Relaxed crystal structures

MoTe2 (P31m), relaxed in r2SCAN+rVV10:
{"group": "P31m", "cell": {"a": 6.42, "c": 6.562}, "sites": [["Mo", "3c", 0.2625, 0, 0.5], ["Te", "1a", 0, 0, 0.8121], ["Te", "2b", "1/3", "2/3", 0.7335], ["Te", "3c", 0.6421, 0, 0.2428]]}

Mo3TeSe4S (P3m1), relaxed in r2SCAN+rVV10:
{"group": "P3m1", "cell": {"a": 3.318, "c": 39.532}, "sites": [["Mo", "1b", "1/3", "2/3", 0], ["S", "1c", "2/3", "1/3", 0.0383], ["S", "1c", "2/3", "1/3", 0.9618], ["Mo", "1c", "2/3", "1/3", 0.1692], ["Te", "1b", "1/3", "2/3", 0.1215], ["Te", "1b", "1/3", "2/3", 0.2169], ["Mo", "1b", "1/3", "2/3", 0.3444], ["Se", "1c", "2/3", "1/3", 0.3026], ["Se", "1c", "2/3", "1/3", 0.3862], ["Mo", "1c", "2/3", "1/3", 0.5097], ["Se", "1b", "1/3", "2/3", 0.4679], ["Se", "1b", "1/3", "2/3", 0.5515], ["Mo", "1b", "1/3", "2/3", 0.675], ["Se", "1c", "2/3", "1/3", 0.6332], ["Se", "1c", "2/3", "1/3", 0.7168], ["Mo", "1c", "2/3", "1/3", 0.8403], ["Se", "1b", "1/3", "2/3", 0.7985], ["Se", "1b", "1/3", "2/3", 0.8821]]}

MoTeSe (P3m1), relaxed in r2SCAN+rVV10:
{"group": "P3m1", "cell": {"a": 3.42, "c": 27.261}, "sites": [["Mo", "1b", "1/3", "2/3", 0], ["Se", "1c", "2/3", "1/3", 0.0596], ["Se", "1c", "2/3", "1/3", 0.9406], ["Mo", "1c", "2/3", "1/3", 0.2498], ["Te", "1b", "1/3", "2/3", 0.1824], ["Te", "1b", "1/3", "2/3", 0.3175], ["Mo", "1b", "1/3", "2/3", 0.4991], ["Se", "1c", "2/3", "1/3", 0.4402], ["Te", "1c", "2/3", "1/3", 0.5671], ["Mo", "1c", "2/3", "1/3", 0.7491], ["Se", "1b", "1/3", "2/3", 0.6902], ["Te", "1b", "1/3", "2/3", 0.8171]]}

MoTeSe (R3m), relaxed in r2SCAN+rVV10:
{"group": "R3m", "cell": {"a": 3.425, "c": 122.935}, "sites": [["Mo", "3a", 0, 0, 0], ["Se", "3a", 0, 0, 0.6799], ["Se", "3a", 0, 0, 0.6535], ["Mo", "3a", 0, 0, 0.3889], ["Te", "3a", 0, 0, 0.0407], ["Te", "3a", 0, 0, 0.0706], ["Se", "3a", 0, 0, 0.7646], ["Mo", "3a", 0, 0, 0.1109], ["Te", "3a", 0, 0, 0.7927], ["Se", "3a", 0, 0, 0.4868], ["Mo", "3a", 0, 0, 0.8331], ["Te", "3a", 0, 0, 0.5149], ["Se", "3a", 0, 0, 0.209], ["Mo", "3a", 0, 0, 0.5553], ["Te", "3a", 0, 0, 0.2371], ["Se", "3a", 0, 0, 0.9312], ["Mo", "3a", 0, 0, 0.2776], ["Te", "3a", 0, 0, 0.9593]]}

MoTeSe (P3m1), relaxed in r2SCAN+rVV10:
{"group": "P3m1", "cell": {"a": 3.425, "c": 34.164}, "sites": [["Mo", "1a", 0, 0, 0], ["Se", "1c", "2/3", "1/3", 0.0475], ["Se", "1c", "2/3", "1/3", 0.9527], ["Mo", "1b", "1/3", "2/3", 0.2002], ["Te", "1a", 0, 0, 0.1464], ["Te", "1a", 0, 0, 0.2541], ["Se", "1c", "2/3", "1/3", 0.3524], ["Mo", "1a", 0, 0, 0.3994], ["Te", "1c", "2/3", "1/3", 0.4535], ["Se", "1b", "1/3", "2/3", 0.5524], ["Mo", "1c", "2/3", "1/3", 0.5993], ["Te", "1b", "1/3", "2/3", 0.6535], ["Se", "1a", 0, 0, 0.7523], ["Mo", "1b", "1/3", "2/3", 0.7992], ["Te", "1a", 0, 0, 0.8534]]}
